Relaxed structures: amorphous SiO2/HfO2 with an oxide layer of 75% B and 25% V

Each slab has the added oxide between SiO2 below and HfO2 above. Learned potentials melted, quenched and relaxed it. DFT then relaxed only its middle, for up to 12 steps.

A slab (B6Hf24O110Si24V2), relaxed in r2SCAN:
166
Lattice="10.5 0 0 0 10.5 0 0 0 29" pbc="T T F"
O 3.771 7.743 5.229
O 9.585 5.311 5.332
O 9.933 0.17 5.507
O 9.465 2.635 5.455
O 1.26 6.575 5.506
O 5.697 9.625 5.51
O 1.648 9.165 5.607
O 7.476 1.032 5.87
Si 2.315 7.725 5.925
O 9.752 8.157 5.886
O 6.062 6.858 6
Si 5.131 8.196 6.016
Si 10.224 6.617 6.071
Si 9.016 1.282 6.223
O 4.958 1.707 6.206
Si 0.182 9.459 6.223
Si 6.038 0.501 6.332
Si 9.757 3.975 6.261
O 5.662 4.224 6.574
O 0.708 3.971 6.978
Si 4.71 3.021 7.144
O 3.136 3.356 7.172
Si 5.891 5.716 7.174
O 8.655 4.036 7.449
O 2.402 7.455 7.535
O 9.818 6.382 7.642
O 4.741 8.423 7.587
O 9.345 1.273 7.844
O 0.458 9.829 7.799
O 6.136 0.165 7.892
Si 1.774 3.389 8.043
O 4.539 5.926 8.066
O 7.151 5.95 8.163
Si 8.667 5.42 8.283
Si 3.788 7.325 8.342
O 1.317 1.88 8.474
Si 0.189 0.711 8.633
O 5.104 2.772 8.688
O 2.198 4.182 9.418
Si 6.452 0.172 9.488
O 9.083 5.364 9.819
O 3.624 7.981 9.812
O 7.088 1.63 9.899
O 7.595 9.6 9.922
Si 5.993 2.803 10.001
O 10.128 0.035 10.065
O 6.636 4.227 10.297
O 5.045 0.099 10.362
O 1.947 6.514 10.399
B 2.481 7.761 10.527
Si 2.745 5.12 10.646
Si 9.003 9.489 10.769
O 4.36 5.431 10.881
O 9.319 7.845 10.866
Si 8.848 6.29 11.123
O 4.919 2.577 11.173
O 1.899 8.706 11.296
O 2.701 1.296 11.358
Si 5.96 5.241 11.368
Si 4.333 1.099 11.47
O 7.216 6.326 11.46
O 2.044 4.643 12.036
O 9.84 5.376 12.148
O 0.415 2.713 12.27
O 8.825 9.944 12.308
Si 0.536 4.337 12.54
Si 1.61 1.568 12.551
O 5.785 4.571 12.824
Si 1.76 9.057 12.868
O 1.134 0.07 12.962
O 4.794 0.805 12.969
O 3.307 8.958 13.428
O 2.394 2.242 13.797
O 0.914 8.016 13.761
Si 8.346 9.92 13.875
B 6.488 4.6 13.992
O 7.561 0.809 14.157
O 0.637 4.607 14.223
O 7.382 8.666 14.214
O 7.275 5.626 14.324
Hf 5.76 1.346 14.596
O 6.288 3.481 14.827
O 9.612 9.819 14.911
B 2.536 1.873 15.096
V 3.941 8.82 15.062
B 1.005 5.331 15.197
O 4.914 7.488 15.259
O 4.98 10.073 15.331
Hf 7.225 7.192 15.543
O 3.804 2.018 15.602
Hf 0.132 8.34 15.594
O 9.181 7.106 15.825
O 1.558 1.384 15.863
O 2.415 9.079 16.016
O 1.399 6.015 16.175
O 5.758 1.632 16.666
O 6.284 5.704 16.734
Hf 6.148 3.706 16.904
B 4.353 1.805 16.988
Hf 1.766 0.095 17.352
O 0.447 8.962 17.583
O 4.289 3.122 17.665
O 6.99 8.091 17.733
O 3.693 0.778 17.798
O 7.717 3.203 17.845
O 3.774 7.132 17.919
O 0.087 1.104 18.036
O 7.833 0.32 18.202
Hf 2.053 6.347 18.397
Hf 5.612 6.737 18.377
O 0.016 6.602 18.635
V 9.168 0.978 18.938
O 5.723 4.807 19.113
O 2.518 4.769 19.258
O 8.585 5.373 19.436
B 9.37 6.435 19.35
O 2.069 9.985 19.373
Hf 7.289 9.137 19.535
Hf 0.456 8.689 19.632
Hf 4.031 3.584 19.667
Hf 7.471 3.755 19.719
O 5.665 10.173 19.749
Hf 3.833 0.274 19.912
O 9.37 10.099 19.982
O 2.819 2.047 20.09
O 8.955 2.323 20.079
O 1.992 7.465 20.078
O 6.028 7.56 20.136
O 9.089 7.616 20.086
O 5.744 2.466 20.185
O 0.493 3.639 21.791
O 3.999 3.638 21.785
O 7.497 3.639 21.788
O 0.498 8.889 21.801
O 4 8.89 21.801
O 7.502 8.892 21.802
O 0.497 1.112 21.988
O 3.998 1.11 21.988
O 7.498 1.111 21.995
O 0.499 6.364 21.989
O 3.999 6.364 21.984
O 7.498 6.366 21.99
Hf 2.248 2.228 22.271
Hf 5.748 2.226 22.273
Hf 9.247 2.229 22.277
Hf 2.249 7.481 22.282
Hf 5.749 7.481 22.281
Hf 9.249 7.482 22.283
Hf 0.498 4.892 23.375
Hf 3.998 4.891 23.37
Hf 7.496 4.89 23.373
Hf 0.498 10.146 23.384
Hf 3.997 10.145 23.385
Hf 7.498 10.143 23.388
O 2.249 3.599 23.741
O 5.747 3.597 23.742
O 9.244 3.599 23.748
O 2.248 0.795 23.806
O 5.745 0.792 23.809
O 9.249 0.794 23.81
O 2.25 6.039 23.803
O 5.746 6.038 23.802
O 9.248 6.039 23.803
O 5.75 8.849 23.757
O 2.248 8.851 23.755
O 9.251 8.851 23.758

A slab (B6Hf24O110Si24V2), relaxed in r2SCAN:
166
Lattice="10.5 0 0 0 10.5 0 0 0 29" pbc="T T F"
O 0.125 0.099 5.25
O 0.422 7.996 5.307
O 2.744 9.601 5.457
O 8.546 9.056 5.554
O 8.246 1.367 5.674
Si 1.164 9.407 5.716
O 8.871 6.288 5.817
O 7.656 3.997 5.859
Si 9.131 0.048 5.957
Si 9.46 7.758 6.037
O 4.395 0.877 6.407
O 6.388 6.367 6.394
O 4.925 8.612 6.472
Si 7.702 5.45 6.593
Si 3.871 9.848 6.642
Si 7.792 2.586 6.664
O 3.899 6.18 7.114
O 3.931 3.467 7.218
Si 5.206 7.167 7.155
O 6.352 2.299 7.318
O 1.158 9.436 7.327
Si 4.771 2.083 7.45
O 9.299 10.493 7.586
O 9.624 7.905 7.673
O 8.867 2.793 7.875
Si 3.706 4.853 8.05
Si 10.282 9.322 8.134
O 7.91 5.144 8.199
O 3.472 9.816 8.229
O 2.251 5.004 8.749
O 5.641 7.363 8.72
O 4.45 1.598 8.963
Si 8.786 3.986 8.986
O 10.252 4.459 9.337
O 4.63 5.162 9.4
Si 4.273 0.055 9.474
O 10.358 9.308 9.725
Si 1.072 5.238 9.789
O 0.781 6.814 9.762
Si 5.368 6.501 10.031
O 5.703 9.968 10
O 8.004 3.415 10.292
Si 0.355 8.068 10.65
O 3.368 10.466 10.784
O 6.55 5.844 10.916
O 4.962 7.736 11.092
O 1.441 4.706 11.263
O 1.657 8.612 11.373
Si 5.894 9.085 11.38
O 9.75 7.597 11.718
O 7.47 8.751 11.672
Si 7.714 2.98 11.819
Si 2.393 9.91 11.917
O 6.931 1.6 12.065
O 1.553 0.736 12.276
Si 6.112 5.453 12.428
O 9.126 2.928 12.639
O 4.494 5.395 12.607
Si 8.789 8.546 12.605
O 6.847 4.056 12.673
O 5.466 9.864 12.738
Si 1.229 4.638 12.852
O 9.655 9.909 12.871
O 2.968 9.31 13.295
O 1.592 3.143 13.382
O 10.206 4.891 13.369
O 2.097 5.806 13.526
O 6.552 6.505 13.529
B 9.474 3.777 13.647
Si 1.47 1.557 13.654
Hf 6.416 0.812 13.786
B 9.488 0.36 13.85
Si 3.654 5.923 13.914
O 8.549 7.901 14.079
B 3.779 8.786 14.225
O 0.058 1.106 14.329
O 8.248 0.547 14.362
O 3.977 7.459 14.383
O 2.773 1.186 14.576
Si 7.216 7.263 14.775
O 5.687 2.25 14.925
O 9.15 3.488 14.959
O 3.961 4.905 15.12
O 6.28 8.495 15.248
O 4.144 9.764 15.234
B 2.978 0.132 15.42
O 7.357 6.231 15.993
Hf 4.785 3.482 16.154
O 2.146 10.286 16.385
O 1.08 3.155 16.478
V 9.947 3.323 16.504
O 6.855 0.036 16.617
V 5.762 9.412 16.722
O 0.863 6.576 16.786
B 10.114 6.322 17.156
O 3.713 2.297 17.268
O 9.72 4.946 17.336
O 9.373 2.035 17.414
O 5.499 4.721 17.593
O 9.176 7.194 17.685
O 6.291 8.139 17.884
O 4.637 10.319 17.944
Hf 7.086 6.089 17.981
O 3.486 8.007 18.042
O 2.838 4.729 18.241
Hf 2.452 9.847 18.299
Hf 2.138 2.792 18.422
Hf 2.071 6.606 18.437
O 7.728 4.198 18.602
O 1.166 0.897 18.804
O 7.161 1.611 18.759
O 1.054 8.529 18.84
B 7.216 2.954 19.269
Hf 9.687 1.277 19.358
O 0.37 3.209 19.368
Hf 4.543 4.684 19.54
Hf 5.372 0.958 19.642
Hf 9.546 4.663 19.629
O 0.458 6.172 19.605
O 5.795 6.337 19.576
Hf 9.773 8.001 19.556
Hf 4.913 8.231 19.595
O 9.114 9.904 19.814
O 5.94 3.139 19.9
O 3.353 2.853 20.014
O 8.429 6.443 20.014
O 3.344 6.425 20.103
O 6.126 9.774 20.132
O 3.448 9.894 20.077
O 8.502 2.829 20.173
O 4.53 1.136 21.703
O 9.783 1.138 21.715
O 4.531 4.643 21.708
O 9.782 4.64 21.716
O 4.53 8.136 21.705
O 9.783 8.135 21.715
O 2.004 1.136 21.901
O 7.255 1.137 21.905
O 2.001 4.64 21.896
O 7.256 4.638 21.905
O 2 8.134 21.901
O 7.255 8.138 21.908
Hf 3.12 2.889 22.183
Hf 8.373 2.887 22.196
Hf 3.121 6.388 22.188
Hf 8.373 6.389 22.199
Hf 3.119 9.886 22.185
Hf 8.371 9.888 22.197
Hf 0.538 1.136 23.296
Hf 5.781 1.136 23.29
Hf 0.539 4.637 23.297
Hf 5.785 4.638 23.293
Hf 0.536 8.135 23.299
Hf 5.78 8.137 23.294
O 1.685 2.89 23.712
O 4.488 2.888 23.657
O 6.929 2.887 23.717
O 9.742 2.888 23.67
O 1.685 6.383 23.719
O 4.487 6.396 23.666
O 6.928 6.386 23.721
O 9.74 6.393 23.676
O 1.686 9.884 23.718
O 4.487 9.889 23.658
O 6.929 9.888 23.721
O 9.744 9.889 23.669

A slab (B6Hf24O110Si24V2), relaxed in r2SCAN:
166
Lattice="10.5 0 0 0 10.5 0 0 0 29" pbc="T T F"
O 7.008 1.477 5.324
O 7.602 4.289 5.357
O 7.91 9.407 5.41
O 3.692 1.853 5.525
O 3.615 4.779 5.625
O 8.846 6.849 5.583
O 2.352 7.379 5.7
O 5.194 10.15 5.729
O 0.074 8.82 5.933
O 2.514 9.981 6.027
Si 6.789 10.482 5.969
Si 7.038 2.917 6.094
Si 9.007 8.393 6.136
Si 7.943 5.652 6.23
Si 3.836 0.393 6.279
Si 3.943 3.288 6.279
Si 2.973 6.073 6.448
Si 1.629 8.667 6.421
O 6.534 6.389 6.542
O 5.534 3.272 6.635
O 1.665 5.462 7.199
O 8.116 2.613 7.26
O 2.869 3.189 7.509
O 4.109 6.675 7.454
O 8.678 5.124 7.594
O 6.96 10.434 7.59
O 8.649 8.45 7.734
O 0.127 3.354 7.813
O 3.984 0.674 7.884
Si 5.672 6.67 7.873
Si 1.584 4.051 7.977
O 1.655 8.47 8.047
Si 9.042 3.619 8.108
Si 7.398 9.168 8.51
O 6.181 8.06 8.569
O 5.913 5.393 8.841
Si 3.503 0.869 9.405
O 2.03 0.175 9.513
O 8.246 3.702 9.506
O 1.561 4.418 9.549
Si 1.871 9.051 9.538
O 3.472 2.389 9.931
Si 6.856 4.509 9.871
O 7.707 9.472 10.076
O 3.227 8.482 10.248
O 4.535 0.169 10.431
O 5.928 3.289 10.409
O 0.608 8.631 10.457
O 3.827 4.817 10.792
Si 4.412 3.303 10.878
Si 2.22 4.957 10.896
O 9.706 6.439 10.982
O 7.32 5.447 11.094
Si 4.233 9.295 11.248
O 1.797 6.442 11.261
Si 0.463 7.335 11.406
O 5.632 8.564 11.477
Si 7.114 9.257 11.614
O 9.518 3.936 11.782
Si 8.785 5.378 11.792
O 1.783 3.983 12.147
O 6.888 0.222 12.281
O 4.221 2.83 12.444
O 8.274 2.095 12.497
O 7.959 8.375 12.643
B 9.276 2.979 12.725
O 3.52 9.616 12.676
O 1.938 1.211 12.832
B 7.31 1.273 13.023
O 0.357 7.756 12.956
V 2.589 2.808 13.115
O 8.629 5.684 13.347
Si 2.595 10.451 13.704
O 10.084 2.948 13.84
B 0.349 8.712 13.899
O 6.744 1.548 14.242
O 1.368 9.523 14.2
Hf 8.091 7.202 14.361
O 9.533 0.601 14.686
O 2.64 3.252 14.677
O 9.698 8.778 14.679
O 6.224 6.755 14.773
O 3.256 0.633 14.982
Si 9.943 2.086 15.202
O 6.523 4.45 15.34
B 5.748 5.597 15.271
B 9.183 9.941 15.269
O 4.451 5.508 15.766
Hf 6.626 2.582 15.871
O 0.789 1.97 16.042
O 8.929 6.525 16.021
O 8.745 2.698 16.146
O 8.33 9.784 16.285
O 4.623 2.877 16.448
Hf 2.724 1.932 16.493
Si 4.226 4.427 16.951
O 2.664 4.152 17.324
O 3.602 0.3 17.509
O 6.884 1.783 17.765
O 10.358 4.449 17.871
Hf 9.057 6.252 17.914
O 10.277 8.131 17.928
O 4.978 8.521 17.944
O 7.816 4.643 18.21
O 5.106 4.82 18.21
Hf 8.745 9.503 18.228
O 9.704 0.931 18.252
Hf 8.931 2.899 18.266
O 7.686 7.723 18.296
O 1.938 2.1 18.542
O 2.675 7.821 18.453
V 3.681 9.486 18.524
Hf 1.4 4.08 18.975
B 3.109 6.77 19.237
O 1.947 9.848 19.383
O 2.006 5.968 19.48
O 7.167 9.901 19.464
Hf 0.706 0.904 19.624
Hf 0.8 7.967 19.611
Hf 6.133 8.017 19.589
Hf 6.382 1.282 19.697
Hf 6.374 4.449 19.688
O 7.695 2.754 19.893
O 10.396 2.849 19.909
O 9.915 6.479 19.907
O 4.271 6.714 19.895
O 5.03 2.75 20.004
O 9.973 9.652 20.006
O 4.622 9.915 19.964
O 6.694 6.273 20.232
O 8.13 1.043 21.595
O 2.88 1.06 21.595
O 8.13 4.544 21.589
O 2.881 4.554 21.588
O 8.13 8.047 21.593
O 2.88 8.063 21.592
O 0.16 1.054 21.791
O 5.41 1.052 21.788
O 0.159 4.551 21.791
O 5.409 4.551 21.785
O 0.157 8.056 21.792
O 5.409 8.055 21.787
Hf 4.294 2.802 22.074
Hf 9.545 2.801 22.076
Hf 4.298 6.303 22.07
Hf 9.547 6.3 22.076
Hf 4.293 9.804 22.077
Hf 9.543 9.803 22.079
Hf 6.879 1.046 23.179
Hf 1.63 1.056 23.182
Hf 6.882 4.546 23.174
Hf 1.635 4.554 23.177
Hf 6.88 8.047 23.177
Hf 1.632 8.057 23.179
O 8.174 2.795 23.547
O 2.931 6.306 23.543
O 8.179 6.291 23.548
O 0.484 2.806 23.607
O 2.928 2.809 23.55
O 5.733 2.8 23.602
O 0.49 6.306 23.602
O 5.737 6.3 23.599
O 0.483 9.808 23.608
O 2.925 9.808 23.552
O 5.732 9.799 23.605
O 8.174 9.792 23.553

A slab (B6Hf24O110Si24V2), relaxed in r2SCAN:
166
Lattice="10.5 0 0 0 10.5 0 0 0 29" pbc="T T F"
O 0.666 5.363 5.208
O 9.705 2.914 5.29
O 4.953 0.424 5.649
O 2.442 7.147 5.578
O 10.183 0.298 5.717
O 7.594 1.298 5.728
O 0.193 8.203 5.814
O 2.316 9.972 5.815
Si 10.303 4.247 6.024
Si 0.956 6.766 6.031
Si 9.18 1.547 6.067
O 4.221 5.457 6.056
O 5.508 2.968 6.184
Si 6.073 1.426 6.331
O 6.653 5.391 6.321
O 4.506 8.368 6.276
Si 0.749 9.684 6.28
Si 3.874 9.891 6.351
O 9.153 5.271 6.482
Si 3.725 6.947 6.514
Si 5.353 4.503 6.701
O 0.578 3.699 7.345
Si 7.882 5.614 7.327
O 0.909 6.389 7.63
O 9.308 1.839 7.665
O 6.154 0.969 7.896
O 0.769 9.697 7.913
O 3.804 10.355 7.915
O 7.91 7.113 7.977
O 3.369 6.848 8.11
O 5.13 4.514 8.322
Si 10.492 2.656 8.44
O 7.689 4.542 8.548
O 1.204 1.643 8.818
Si 2.011 6.292 8.816
Si 4.909 0.551 8.865
Si 0.775 0.102 9.222
Si 6.337 4.829 9.405
O 4.455 2.001 9.482
O 2.192 4.83 9.517
Si 7.587 7.505 9.507
O 7.298 9.129 9.649
O 9.855 3.234 9.806
O 9.751 10.39 9.766
O 6.485 6.379 9.968
O 1.54 7.291 10.003
O 5.015 10.168 10.252
O 8.982 7.701 10.38
O 1.766 10.147 10.383
Si 8.731 9.348 10.464
O 6.221 3.774 10.591
Si 4.977 2.763 10.819
Si 2.412 4.394 11.088
Si 10.13 3.24 11.402
O 3.781 3.653 11.378
O 1.231 3.408 11.58
Si 1.62 7.134 11.61
Si 4.888 0.159 11.812
O 5.49 1.666 11.884
O 2.455 5.788 11.92
O 9.426 4.552 12.046
O 8.677 9.897 11.974
Si 1.995 9.992 11.976
O 9.57 1.925 12.156
O 3.349 0.28 12.312
O 0.18 6.924 12.303
O 2.29 8.428 12.271
Si 9.618 0.435 12.81
O 5.733 9.754 12.847
O 0.682 10.475 12.797
Si 9.94 5.72 13.043
O 8.709 6.306 13.865
O 0.506 4.982 14.095
B 5.807 9.68 14.208
O 8.995 0.372 14.293
O 2.89 4.723 14.447
B 1.837 5.511 14.509
O 6.992 9.685 14.876
O 2.588 1.785 14.971
B 8.057 5.869 14.989
O 4.667 9.562 14.977
O 6.758 6.059 15.112
O 0.252 2.127 15.215
O 1.715 6.702 15.175
B 8.176 10.269 15.195
B 1.402 1.367 15.489
O 5.251 3.729 15.759
Hf 3.364 3.333 15.917
Hf 10.349 3.855 15.924
O 4.588 7.014 15.924
O 8.775 5.194 15.991
O 1.297 0.375 16.401
V 4.398 8.561 16.42
O 8.54 10.236 16.525
O 1.583 4.366 16.643
Hf 5.763 5.359 16.677
Hf 1.934 6.386 17.111
O 2.839 8.355 17.326
O 3.502 2.297 17.643
O 3.72 5.266 17.575
O 5.481 8.775 17.669
O 9.854 3.65 17.822
O 6.923 4.132 17.949
O 0.058 6.319 17.913
O 7.037 6.628 17.896
V 8.587 0.104 18.248
Hf 1.322 0.113 18.342
Hf 8.624 5.371 18.323
O 10.363 9.111 18.267
O 7.491 1.33 18.404
O 3.452 0.081 18.516
B 4.023 1.373 18.497
O 9.922 1.081 18.747
O 5.097 1.673 19.272
O 2.169 6.88 19.27
Hf 3.602 8.628 19.419
O 1.594 1.692 19.499
Hf 6.607 2.897 19.484
Hf 0.151 7.685 19.508
Hf 6.72 7.894 19.475
O 8.094 9.496 19.536
Hf 0.199 2.988 19.564
Hf 3.531 5.271 19.58
O 4.806 6.905 19.58
O 8.742 6.889 19.735
O 8.648 4.021 19.988
O 1.662 4.364 19.986
O 1.698 9.28 20.005
O 5.188 4.271 20.051
O 5.327 9.344 20.108
O 6.929 8.177 21.643
O 10.435 8.176 21.64
O 3.43 2.923 21.653
O 6.928 2.927 21.652
O 10.427 2.926 21.658
O 3.43 8.175 21.65
O 3.434 0.202 21.849
O 6.931 0.204 21.844
O 10.433 0.206 21.836
O 3.432 5.451 21.843
O 6.933 5.454 21.841
O 10.435 5.451 21.842
Hf 1.683 4.335 22.136
Hf 5.183 4.337 22.132
Hf 8.681 4.339 22.137
Hf 1.682 9.588 22.128
Hf 5.183 9.589 22.134
Hf 8.682 9.591 22.122
Hf 3.433 1.674 23.238
Hf 6.932 1.675 23.236
Hf 10.431 1.671 23.238
Hf 3.434 6.922 23.233
Hf 6.933 6.927 23.229
Hf 10.435 6.928 23.226
O 1.682 2.967 23.612
O 5.18 2.968 23.607
O 8.675 2.971 23.614
O 1.677 8.22 23.603
O 5.186 8.217 23.606
O 8.683 8.222 23.593
O 1.679 0.525 23.657
O 5.185 0.525 23.664
O 8.684 0.527 23.654
O 1.685 5.777 23.658
O 5.183 5.775 23.657
O 8.684 5.782 23.656

A slab (B6Hf24O110Si24V2), relaxed in r2SCAN:
166
Lattice="10.5 0 0 0 10.5 0 0 0 29" pbc="T T F"
O 9.567 7.525 5.093
O 6.724 8.22 5.072
O 1.742 6.793 5.549
O 4.538 7.1 5.593
Si 8.147 7.855 5.861
Si 5.357 8.448 6.01
Si 0.199 6.823 6.071
O 7.968 3.675 6.242
O 10.166 5.298 6.321
Si 3.17 6.574 6.321
O 4.016 9.436 6.352
O 6.979 1.038 6.534
O 5.403 3.307 6.522
O 3.407 5.007 6.573
O 8.493 9.266 6.643
O 7.877 6.436 6.706
Si 6.842 2.643 6.87
Si 8.683 5.002 6.927
O 6.141 8.973 7.367
Si 7.304 10.127 7.355
Si 4.506 4.257 7.488
O 0.11 7.643 7.473
O 3.148 7.397 7.726
Si 3.329 9.028 7.801
O 1.824 9.548 8.05
O 5.345 5.358 8.402
O 6.963 2.756 8.48
O 3.683 3.305 8.5
O 8.854 4.557 8.501
Si 0.592 8.653 8.637
O 7.638 0.006 8.881
O 9.391 1.949 9.127
O 4.172 9.455 9.116
O 10.077 9.801 9.121
Si 8.329 3.199 9.214
Si 9.061 0.425 9.568
O 1.034 7.788 9.908
Si 5.353 5.743 9.979
Si 3.433 3.546 10.138
O 4.435 7.039 10.147
Si 4.375 8.598 10.513
O 2.072 4.347 10.574
O 6.795 6.154 10.57
O 7.84 3.478 10.705
O 4.677 4.448 10.698
O 9.236 7.067 10.891
O 3.346 2.15 10.958
O 9.282 0.428 11.168
O 5.722 9.138 11.215
Si 0.24 7.534 11.287
O 10.196 3.961 11.559
Si 7.893 6.603 11.67
O 3.212 8.56 11.687
Si 1.102 4.707 11.833
Si 8.659 3.835 12.04
O 0.953 6.304 12.032
O 1.307 0.854 12.084
O 0.225 8.903 12.164
Si 10.437 10.494 12.239
Si 2.843 1.388 12.295
O 3.784 0.12 12.564
O 8.189 5.288 12.597
O 7.498 7.872 12.584
Si 6.477 9.142 12.65
O 7.192 0.088 12.788
B 3.251 9.375 12.778
O 8.374 2.619 13.041
O 1.545 4.176 13.282
O 9.691 0.397 13.624
Si 8.197 1.095 13.559
O 3.056 2.212 13.671
O 5.538 8.859 13.933
O 2.719 9.032 13.989
Si 2.471 3.51 14.412
O 3.679 4.531 14.82
O 7.674 1.261 15.056
B 2.648 9.619 15.231
O 1.979 6.093 15.261
O 6.653 6.459 15.334
B 3.344 5.73 15.365
O 1.593 10.458 15.504
Hf 5.439 8.027 15.719
O 1.68 3.148 15.771
O 9.941 6.659 15.842
O 4.105 6.606 15.987
B 0.404 0.214 16.074
O 3.593 9.371 16.192
O 0.045 1.55 16.392
O 9.919 9.859 16.471
V 0.988 6.605 16.56
Hf 8.093 6.68 16.559
O 7.192 8.515 16.647
Hf 8.364 0.878 16.803
B 1.119 2.45 16.802
O 5.503 2.503 17.241
O 1.383 8.113 17.313
O 6.424 0.281 17.358
B 5.435 1.202 17.545
O 1.083 5.528 17.841
O 7.948 5.203 17.936
O 1.443 2.483 18.086
O 8.127 2.326 18.156
O 5.045 8.273 18.162
O 4.355 0.669 18.306
Hf 3.215 9.231 18.325
O 5.131 5.227 18.359
O 8.657 7.668 18.42
Hf 6.477 3.8 18.47
O 1.483 10.327 18.54
O 8.593 10.25 18.542
Hf 6.894 8.912 18.728
Hf 10.331 9.07 18.663
O 2.96 7.512 19.43
Hf 1.213 1.415 19.845
Hf 8.461 6.082 19.834
Hf 4.73 6.47 19.757
Hf 8.351 1.234 19.939
O 6.059 2.14 19.857
Hf 1.438 6.045 19.858
O 0.154 7.585 19.888
O 6.672 7.303 19.972
V 4.551 1.216 20.122
O 10.025 2.278 20.124
O 3.265 2.232 20.243
O 6.989 4.679 20.3
O 10.176 5.049 20.312
O 3.53 10.133 20.297
O 6.762 10.184 20.318
O 10.223 10.291 20.335
O 3.206 5.128 20.357
O 1.463 0.871 21.971
O 4.975 0.872 21.968
O 8.468 0.878 21.968
O 1.471 6.12 21.963
O 4.966 6.123 21.965
O 8.467 6.125 21.962
O 1.469 3.591 22.159
O 4.968 3.593 22.155
O 8.468 3.598 22.163
O 1.466 8.843 22.16
O 4.967 8.845 22.164
O 8.467 8.848 22.159
Hf 3.218 4.709 22.446
Hf 6.717 4.712 22.445
Hf 10.219 4.71 22.445
Hf 3.217 9.957 22.451
Hf 6.717 9.963 22.453
Hf 10.217 9.963 22.452
Hf 4.968 2.126 23.55
Hf 1.466 7.371 23.549
Hf 8.466 7.375 23.547
Hf 1.467 2.124 23.553
Hf 8.467 2.125 23.554
Hf 4.966 7.372 23.552
O 3.22 0.829 23.92
O 6.721 0.831 23.928
O 10.215 0.83 23.928
O 3.217 6.077 23.921
O 6.716 6.08 23.92
O 10.219 6.079 23.917
O 3.218 3.271 23.976
O 6.715 3.274 23.974
O 10.218 3.273 23.977
O 3.214 8.519 23.979
O 6.717 8.521 23.977
O 10.215 8.52 23.976

A slab (B6Hf24O110Si24V2), relaxed in r2SCAN:
166
Lattice="10.5 0 0 0 10.5 0 0 0 29" pbc="T T F"
O 8.241 4.316 5.18
O 5.349 4.508 5.313
O 0.232 5.026 5.3
O 10.277 2.437 5.702
O 2.716 5.594 5.713
O 0.695 7.567 5.77
Si 9.689 3.949 5.886
O 0.072 10.287 5.948
Si 6.854 4.629 5.995
O 8.18 1.117 6.142
Si 1.188 6.043 6.117
O 2.595 9.152 6.129
Si 3.985 4.705 6.239
O 5.634 1.477 6.362
Si 0.996 9.025 6.437
Si 9.772 1.103 6.5
O 3.477 3.138 6.477
O 6.851 6.189 6.505
O 5.046 8.304 6.941
Si 7.044 1.832 7.057
O 6.988 3.467 7.146
Si 4.295 1.884 7.174
Si 3.743 9.258 7.278
Si 5.669 6.847 7.444
O 3.729 0.395 7.492
O 9.613 4.097 7.513
O 4.532 5.652 7.489
O 0.929 5.877 7.728
O 0.747 9.041 8.047
O 9.845 1.242 8.152
O 7.288 1.22 8.553
O 4.702 2.615 8.559
Si 10.188 5.199 8.551
O 3.22 8.6 8.671
O 8.946 6.193 8.836
O 6.398 7.083 8.869
Si 8.711 1.356 9.282
Si 1.75 8.942 9.338
Si 7.759 6.842 9.723
O 0.204 4.503 9.922
O 2.688 2.035 10.032
O 8.721 2.803 9.975
Si 4.158 2.676 10.083
O 1.464 10.312 10.136
O 8.169 8.322 10.166
O 9.018 0.239 10.371
O 1.684 7.773 10.485
O 3.925 4.192 10.662
Si 9.945 3.383 10.844
Si 1.689 1.183 10.954
O 5.128 1.791 11.009
O 7.599 5.901 11.041
Si 8.214 9.583 11.136
O 0.428 2.163 11.236
O 4.119 6.706 11.43
O 6.747 10.182 11.462
Si 2.661 7.435 11.74
Si 3.666 5.195 11.903
Si 5.842 0.858 12.117
O 9.264 4.055 12.135
O 2.324 0.821 12.384
Si 8.451 5.472 12.359
O 2.13 5.926 12.36
O 9.08 9.168 12.43
O 2.893 8.735 12.657
O 9.674 6.429 12.776
O 4.743 0.09 13.005
O 6.754 1.907 12.966
O 4.18 4.422 13.222
Si 3.183 10.242 13.231
O 7.376 5.378 13.59
B 7.733 1.631 13.875
Hf 0.518 5.801 14.12
V 9.287 9.769 14.079
O 0.089 0.146 14.199
O 7.885 0.282 14.204
O 8.556 2.545 14.412
O 1.144 7.636 14.437
O 1.82 4.242 14.531
V 3.453 3.88 14.785
O 2.836 10.421 14.803
Si 7.809 5.594 15.143
O 3.447 2.171 15.206
O 9.383 5.211 15.239
O 9.065 8.547 15.358
B 2.711 1.044 15.577
O 7.272 7.046 15.665
B 1.278 7.545 15.801
O 4.166 4.774 15.947
B 7.838 8.258 15.898
O 1.149 6.197 16.225
O 7.082 4.664 16.279
O 6.639 2.073 16.424
Hf 8.432 2.828 16.352
O 1.852 1.108 16.635
O 1.402 8.559 16.652
O 7.199 9.193 16.656
O 9.081 1.276 17.318
O 9.517 3.972 17.794
Hf 5.708 5.285 17.765
O 4.553 6.831 17.847
O 4.542 0.201 17.852
B 1.545 1.003 17.96
Hf 0.531 5.378 18.004
O 9.734 7.1 18.023
B 7.034 9.142 18.017
Hf 5.916 1.569 18.122
O 4.929 3.488 18.159
O 0.523 0.153 18.383
O 1.962 4.16 18.525
Hf 0.7 8.57 18.484
O 7.028 7.964 18.68
O 7.111 10.33 18.709
O 2.332 1.556 18.949
O 1.664 6.78 18.98
O 7.298 5.313 19.143
Hf 9.051 0.584 19.155
O 7.459 2.229 19.293
Hf 3.451 3.487 19.547
Hf 3.581 7.246 19.512
O 2.34 9.043 19.493
Hf 3.677 0.011 19.587
Hf 8.666 3.735 19.629
Hf 8.502 7.046 19.572
O 9.608 8.954 19.866
O 4.386 5.34 19.998
O 9.889 5.419 20.034
O 4.677 1.82 20.075
O 9.932 2.113 20.079
O 4.752 8.845 20.109
O 3.443 0.167 21.703
O 8.693 0.169 21.705
O 3.445 3.673 21.704
O 8.695 3.667 21.704
O 3.444 7.168 21.704
O 8.694 7.171 21.704
O 0.721 0.167 21.9
O 5.974 0.169 21.901
O 0.725 3.668 21.9
O 5.973 3.668 21.902
O 0.723 7.164 21.901
O 5.973 7.17 21.899
Hf 4.861 1.918 22.185
Hf 10.11 1.918 22.186
Hf 4.859 5.419 22.187
Hf 10.11 5.416 22.187
Hf 4.859 8.92 22.186
Hf 10.108 8.915 22.186
Hf 2.196 0.166 23.287
Hf 7.447 0.168 23.291
Hf 2.197 3.668 23.29
Hf 7.447 3.668 23.291
Hf 2.197 7.165 23.29
Hf 7.445 7.169 23.289
O 1.052 1.918 23.713
O 3.493 1.92 23.655
O 6.301 1.918 23.716
O 8.744 1.921 23.662
O 1.05 5.416 23.717
O 3.493 5.421 23.662
O 6.3 5.42 23.714
O 8.741 5.419 23.659
O 1.052 8.916 23.71
O 3.494 8.918 23.661
O 6.302 8.921 23.713
O 8.745 8.918 23.662
